Relaxed structures from a DFT study of H2 adsorbed on Ni/Si-terminated NiSi(111)

They can include metastable forms and reference structures, such as a clean host or a free molecule. Learned potentials proposed many of the starting structures, and made any amorphous part.

A slab (H2Ni42Si48), relaxed in rev-vdW-DF2 with the first 51 atoms held:
92
Lattice="12.2077 0 0 -3.6401 9.4845 0 0 0 25" pbc="T T F"
Si 10.925 0.632 6
Si 5.643 3.794 6
Si 0.36 6.955 6
Ni 10.224 2.833 6.214
Ni 4.942 5.995 6.214
Ni -0.341 9.156 6.214
Si 5.426 0.475 6.349
Si 0.144 3.637 6.349
Si 7.069 6.798 6.349
Si 1.746 1.488 6.425
Si 8.671 4.65 6.425
Si 3.389 7.811 6.425
Ni 3.874 2.291 6.56
Ni -1.409 5.453 6.56
Ni 5.516 8.614 6.56
Si 8.455 1.331 6.774
Si 3.172 4.492 6.774
Si -2.11 7.654 6.774
Ni 6.365 2.25 7.511
Ni 1.083 5.412 7.511
Ni 8.008 8.573 7.511
Ni -0.119 1.743 7.78
Ni 6.806 4.905 7.78
Ni 1.523 8.066 7.78
Si 9.998 2.662 8.517
Si 4.716 5.824 8.517
Si -0.567 8.985 8.517
Ni 2.372 1.702 8.731
Ni 9.297 4.863 8.731
Ni 4.015 8.025 8.731
Si 6.102 0.357 8.942
Si 4.499 2.505 8.866
Si 0.82 3.518 8.942
Si -0.783 5.667 8.866
Si 7.745 6.68 8.942
Si 6.142 8.828 8.866
Ni 8.229 1.16 9.077
Ni 2.947 4.321 9.077
Ni -2.336 7.483 9.077
Si 0.603 0.2 9.291
Si 7.528 3.361 9.291
Si 2.246 6.522 9.291
Ni 10.721 1.119 10.028
Ni 5.438 4.28 10.028
Ni 0.156 7.441 10.028
Ni 4.236 0.612 10.296
Ni -1.046 3.773 10.296
Ni 5.879 6.934 10.296
Si 2.147 1.531 11.033
Si 9.072 4.692 11.033
Si 3.789 7.854 11.033
Ni 6.724 0.555 11.226
Ni 1.441 3.717 11.224
Ni 8.366 6.878 11.226
Si 8.86 1.343 11.414
Si 3.578 4.505 11.413
Si -1.705 7.666 11.414
Si 5.171 2.365 11.489
Si -0.112 5.526 11.491
Si 6.813 8.688 11.49
Ni 0.381 0.004 11.573
Ni 7.306 3.166 11.572
Ni 2.023 6.327 11.573
Si -0.318 2.225 11.794
Si 6.607 5.386 11.795
Si 1.324 8.548 11.794
Ni 9.763 3.139 12.545
Ni 4.48 6.3 12.545
Ni -0.803 9.461 12.545
Ni 3.285 2.617 12.854
Ni -1.999 5.778 12.858
Ni 4.927 8.94 12.858
Si 6.553 0.295 13.633
Si 1.272 3.457 13.628
Si 8.195 6.618 13.633
Ni 5.718 2.53 13.717
Ni 0.435 5.692 13.719
Ni 7.36 8.853 13.718
Si 0.927 0.044 13.936
Si 7.853 3.206 13.936
Si 2.57 6.367 13.937
Si 9.495 1.246 14.03
Ni -0.501 1.868 13.986
Si 4.21 4.406 14.03
Ni 6.422 5.029 13.987
Si -1.071 7.568 14.03
Ni 1.14 8.191 13.987
Si 4.198 0.912 14.232
Si -1.084 4.072 14.235
Si 5.84 7.234 14.234
H 2.002 2.732 16.81
H 2.606 3.088 17.083

A slab (H2Ni42Si48), relaxed in rev-vdW-DF2 with the first 51 atoms held:
92
Lattice="12.2077 0 0 -3.6401 9.4845 0 0 0 25" pbc="T T F"
Si 10.925 0.632 6
Si 5.643 3.794 6
Si 0.36 6.955 6
Ni 10.224 2.833 6.214
Ni 4.942 5.995 6.214
Ni -0.341 9.156 6.214
Si 5.426 0.475 6.349
Si 0.144 3.637 6.349
Si 7.069 6.798 6.349
Si 1.746 1.488 6.425
Si 8.671 4.65 6.425
Si 3.389 7.811 6.425
Ni 3.874 2.291 6.56
Ni -1.409 5.453 6.56
Ni 5.516 8.614 6.56
Si 8.455 1.331 6.774
Si 3.172 4.492 6.774
Si -2.11 7.654 6.774
Ni 6.365 2.25 7.511
Ni 1.083 5.412 7.511
Ni 8.008 8.573 7.511
Ni -0.119 1.743 7.78
Ni 6.806 4.905 7.78
Ni 1.523 8.066 7.78
Si 9.998 2.662 8.517
Si 4.716 5.824 8.517
Si -0.567 8.985 8.517
Ni 2.372 1.702 8.731
Ni 9.297 4.863 8.731
Ni 4.015 8.025 8.731
Si 6.102 0.357 8.942
Si 4.499 2.505 8.866
Si 0.82 3.518 8.942
Si -0.783 5.667 8.866
Si 7.745 6.68 8.942
Si 6.142 8.828 8.866
Ni 8.229 1.16 9.077
Ni 2.947 4.321 9.077
Ni -2.336 7.483 9.077
Si 0.603 0.2 9.291
Si 7.528 3.361 9.291
Si 2.246 6.522 9.291
Ni 10.721 1.119 10.028
Ni 5.438 4.28 10.028
Ni 0.156 7.441 10.028
Ni 4.236 0.612 10.296
Ni -1.046 3.773 10.296
Ni 5.879 6.934 10.296
Si 2.147 1.531 11.033
Si 9.072 4.692 11.033
Si 3.789 7.854 11.033
Ni 6.724 0.555 11.226
Ni 1.441 3.717 11.224
Ni 8.366 6.878 11.226
Si 8.86 1.343 11.414
Si 3.578 4.505 11.413
Si -1.705 7.666 11.414
Si 5.171 2.365 11.489
Si -0.112 5.526 11.491
Si 6.813 8.688 11.49
Ni 0.381 0.004 11.573
Ni 7.306 3.166 11.572
Ni 2.023 6.327 11.573
Si -0.318 2.225 11.794
Si 6.607 5.386 11.795
Si 1.324 8.548 11.794
Ni 9.763 3.139 12.545
Ni 4.48 6.3 12.545
Ni -0.803 9.461 12.545
Ni 3.285 2.617 12.854
Ni -1.998 5.778 12.858
Ni 4.926 8.94 12.858
Si 6.553 0.295 13.633
Si 1.272 3.457 13.628
Si 8.196 6.618 13.633
Ni 5.718 2.53 13.717
Ni 0.435 5.691 13.719
Ni 7.36 8.853 13.719
Si 0.927 0.044 13.936
Si 7.853 3.206 13.936
Si 2.57 6.367 13.937
Si 9.495 1.246 14.03
Ni -0.502 1.868 13.986
Si 4.211 4.406 14.03
Ni 6.423 5.029 13.987
Si -1.071 7.568 14.03
Ni 1.14 8.191 13.987
Si 4.198 0.912 14.232
Si -1.084 4.072 14.235
Si 5.84 7.234 14.233
H 2.011 2.759 16.85
H 2.623 3.14 17.065

A slab (H2Ni42Si48), relaxed in rev-vdW-DF2 with the first 51 atoms held:
92
Lattice="12.2077 0 0 -3.6401 9.4845 0 0 0 25" pbc="T T F"
Si 10.925 0.632 6
Si 5.643 3.794 6
Si 0.36 6.955 6
Ni 10.224 2.833 6.214
Ni 4.942 5.995 6.214
Ni -0.341 9.156 6.214
Si 5.426 0.475 6.349
Si 0.144 3.637 6.349
Si 7.069 6.798 6.349
Si 1.746 1.488 6.425
Si 8.671 4.65 6.425
Si 3.389 7.811 6.425
Ni 3.874 2.291 6.56
Ni -1.409 5.453 6.56
Ni 5.516 8.614 6.56
Si 8.455 1.331 6.774
Si 3.172 4.492 6.774
Si -2.11 7.654 6.774
Ni 6.365 2.25 7.511
Ni 1.083 5.412 7.511
Ni 8.008 8.573 7.511
Ni -0.119 1.743 7.78
Ni 6.806 4.905 7.78
Ni 1.523 8.066 7.78
Si 9.998 2.662 8.517
Si 4.716 5.824 8.517
Si -0.567 8.985 8.517
Ni 2.372 1.702 8.731
Ni 9.297 4.863 8.731
Ni 4.015 8.025 8.731
Si 6.102 0.357 8.942
Si 4.499 2.505 8.866
Si 0.82 3.518 8.942
Si -0.783 5.667 8.866
Si 7.745 6.68 8.942
Si 6.142 8.828 8.866
Ni 8.229 1.16 9.077
Ni 2.947 4.321 9.077
Ni -2.336 7.483 9.077
Si 0.603 0.2 9.291
Si 7.528 3.361 9.291
Si 2.246 6.522 9.291
Ni 10.721 1.119 10.028
Ni 5.438 4.28 10.028
Ni 0.156 7.441 10.028
Ni 4.236 0.612 10.296
Ni -1.046 3.773 10.296
Ni 5.879 6.934 10.296
Si 2.147 1.531 11.033
Si 9.072 4.692 11.033
Si 3.789 7.854 11.033
Ni 6.724 0.555 11.226
Ni 1.441 3.716 11.226
Ni 8.367 6.878 11.223
Si 8.86 1.343 11.414
Si 3.578 4.505 11.414
Si -1.705 7.667 11.413
Si 5.171 2.365 11.49
Si -0.111 5.527 11.489
Si 6.814 8.688 11.491
Ni 0.381 0.004 11.573
Ni 7.306 3.166 11.573
Ni 2.024 6.327 11.572
Si -0.318 2.225 11.794
Si 6.607 5.387 11.794
Si 1.324 8.548 11.795
Ni 9.762 3.139 12.546
Ni 4.481 6.3 12.545
Ni -0.803 9.461 12.545
Ni 3.284 2.617 12.858
Ni -1.998 5.778 12.855
Ni 4.926 8.939 12.858
Si 6.553 0.295 13.632
Si 1.27 3.456 13.633
Si 8.197 6.619 13.628
Ni 5.717 2.53 13.719
Ni 0.435 5.692 13.717
Ni 7.36 8.853 13.719
Si 0.927 0.044 13.937
Si 7.852 3.206 13.936
Si 2.57 6.368 13.936
Si 9.494 1.245 14.03
Ni -0.502 1.868 13.987
Si 4.212 4.407 14.03
Ni 6.423 5.029 13.986
Si -1.072 7.567 14.031
Ni 1.139 8.191 13.987
Si 4.197 0.911 14.234
Si -1.085 4.074 14.233
Si 5.841 7.233 14.235
H 8.86 5.816 16.808
H 9.454 6.197 17.07

A slab (H2Ni42Si48), relaxed in rev-vdW-DF2 with the first 51 atoms held:
92
Lattice="12.2077 0 0 -3.6401 9.4845 0 0 0 25" pbc="T T F"
Si 10.925 0.632 6
Si 5.643 3.794 6
Si 0.36 6.955 6
Ni 10.224 2.833 6.214
Ni 4.942 5.995 6.214
Ni -0.341 9.156 6.214
Si 5.426 0.475 6.349
Si 0.144 3.637 6.349
Si 7.069 6.798 6.349
Si 1.746 1.488 6.425
Si 8.671 4.65 6.425
Si 3.389 7.811 6.425
Ni 3.874 2.291 6.56
Ni -1.409 5.453 6.56
Ni 5.516 8.614 6.56
Si 8.455 1.331 6.774
Si 3.172 4.492 6.774
Si -2.11 7.654 6.774
Ni 6.365 2.25 7.511
Ni 1.083 5.412 7.511
Ni 8.008 8.573 7.511
Ni -0.119 1.743 7.78
Ni 6.806 4.905 7.78
Ni 1.523 8.066 7.78
Si 9.998 2.662 8.517
Si 4.716 5.824 8.517
Si -0.567 8.985 8.517
Ni 2.372 1.702 8.731
Ni 9.297 4.863 8.731
Ni 4.015 8.025 8.731
Si 6.102 0.357 8.942
Si 4.499 2.505 8.866
Si 0.82 3.518 8.942
Si -0.783 5.667 8.866
Si 7.745 6.68 8.942
Si 6.142 8.828 8.866
Ni 8.229 1.16 9.077
Ni 2.947 4.321 9.077
Ni -2.336 7.483 9.077
Si 0.603 0.2 9.291
Si 7.528 3.361 9.291
Si 2.246 6.522 9.291
Ni 10.721 1.119 10.028
Ni 5.438 4.28 10.028
Ni 0.156 7.441 10.028
Ni 4.236 0.612 10.296
Ni -1.046 3.773 10.296
Ni 5.879 6.934 10.296
Si 2.147 1.531 11.033
Si 9.072 4.692 11.033
Si 3.789 7.854 11.033
Ni 6.724 0.555 11.224
Ni 1.441 3.716 11.226
Ni 8.366 6.878 11.226
Si 8.86 1.344 11.413
Si 3.578 4.505 11.414
Si -1.705 7.667 11.414
Si 5.171 2.365 11.49
Si -0.112 5.527 11.49
Si 6.814 8.688 11.489
Ni 0.381 0.004 11.572
Ni 7.306 3.166 11.573
Ni 2.024 6.327 11.573
Si -0.318 2.225 11.795
Si 6.607 5.386 11.794
Si 1.325 8.548 11.794
Ni 9.762 3.139 12.545
Ni 4.48 6.3 12.545
Ni -0.802 9.462 12.545
Ni 3.284 2.616 12.858
Ni -1.999 5.779 12.858
Ni 4.927 8.94 12.855
Si 6.555 0.296 13.628
Si 1.27 3.456 13.632
Si 8.196 6.618 13.633
Ni 5.717 2.53 13.719
Ni 0.435 5.691 13.718
Ni 7.36 8.853 13.717
Si 0.928 0.045 13.936
Si 7.852 3.205 13.937
Si 2.57 6.367 13.936
Si 9.493 1.244 14.03
Ni -0.503 1.868 13.987
Si 4.212 4.407 14.03
Ni 6.423 5.03 13.986
Si -1.07 7.569 14.03
Ni 1.141 8.191 13.986
Si 4.199 0.91 14.235
Si -1.085 4.072 14.234
Si 5.84 7.235 14.233
H 3.664 9.095 16.83
H 4.268 9.469 17.078

A slab (H2Ni42Si48), relaxed in rev-vdW-DF2 with the first 51 atoms held:
92
Lattice="12.2077 0 0 -3.6401 9.4845 0 0 0 25" pbc="T T F"
Si 10.925 0.632 6
Si 5.643 3.794 6
Si 0.36 6.955 6
Ni 10.224 2.833 6.214
Ni 4.942 5.995 6.214
Ni -0.341 9.156 6.214
Si 5.426 0.475 6.349
Si 0.144 3.637 6.349
Si 7.069 6.798 6.349
Si 1.746 1.488 6.425
Si 8.671 4.65 6.425
Si 3.389 7.811 6.425
Ni 3.874 2.291 6.56
Ni -1.409 5.453 6.56
Ni 5.516 8.614 6.56
Si 8.455 1.331 6.774
Si 3.172 4.492 6.774
Si -2.11 7.654 6.774
Ni 6.365 2.25 7.511
Ni 1.083 5.412 7.511
Ni 8.008 8.573 7.511
Ni -0.119 1.743 7.78
Ni 6.806 4.905 7.78
Ni 1.523 8.066 7.78
Si 9.998 2.662 8.517
Si 4.716 5.824 8.517
Si -0.567 8.985 8.517
Ni 2.372 1.702 8.731
Ni 9.297 4.863 8.731
Ni 4.015 8.025 8.731
Si 6.102 0.357 8.942
Si 4.499 2.505 8.866
Si 0.82 3.518 8.942
Si -0.783 5.667 8.866
Si 7.745 6.68 8.942
Si 6.142 8.828 8.866
Ni 8.229 1.16 9.077
Ni 2.947 4.321 9.077
Ni -2.336 7.483 9.077
Si 0.603 0.2 9.291
Si 7.528 3.361 9.291
Si 2.246 6.522 9.291
Ni 10.721 1.119 10.028
Ni 5.438 4.28 10.028
Ni 0.156 7.441 10.028
Ni 4.236 0.612 10.296
Ni -1.046 3.773 10.296
Ni 5.879 6.934 10.296
Si 2.147 1.531 11.033
Si 9.072 4.692 11.033
Si 3.789 7.854 11.033
Ni 6.724 0.555 11.226
Ni 1.441 3.716 11.226
Ni 8.367 6.878 11.223
Si 8.86 1.343 11.414
Si 3.578 4.505 11.414
Si -1.705 7.667 11.413
Si 5.171 2.365 11.49
Si -0.111 5.527 11.489
Si 6.814 8.688 11.491
Ni 0.381 0.004 11.573
Ni 7.306 3.166 11.573
Ni 2.024 6.327 11.572
Si -0.318 2.225 11.794
Si 6.607 5.387 11.794
Si 1.324 8.548 11.795
Ni 9.762 3.139 12.545
Ni 4.481 6.301 12.545
Ni -0.803 9.462 12.545
Ni 3.284 2.617 12.858
Ni -1.998 5.779 12.855
Ni 4.926 8.939 12.858
Si 6.553 0.295 13.633
Si 1.27 3.457 13.633
Si 8.197 6.62 13.627
Ni 5.717 2.53 13.719
Ni 0.435 5.692 13.718
Ni 7.36 8.854 13.719
Si 0.927 0.044 13.937
Si 7.852 3.206 13.936
Si 2.571 6.368 13.936
Si 9.494 1.245 14.03
Ni -0.502 1.869 13.987
Si 4.212 4.407 14.03
Ni 6.424 5.03 13.986
Si -1.072 7.567 14.03
Ni 1.14 8.191 13.987
Si 4.198 0.911 14.234
Si -1.085 4.074 14.233
Si 5.841 7.234 14.236
H 8.871 5.939 16.806
H 9.462 6.285 17.118
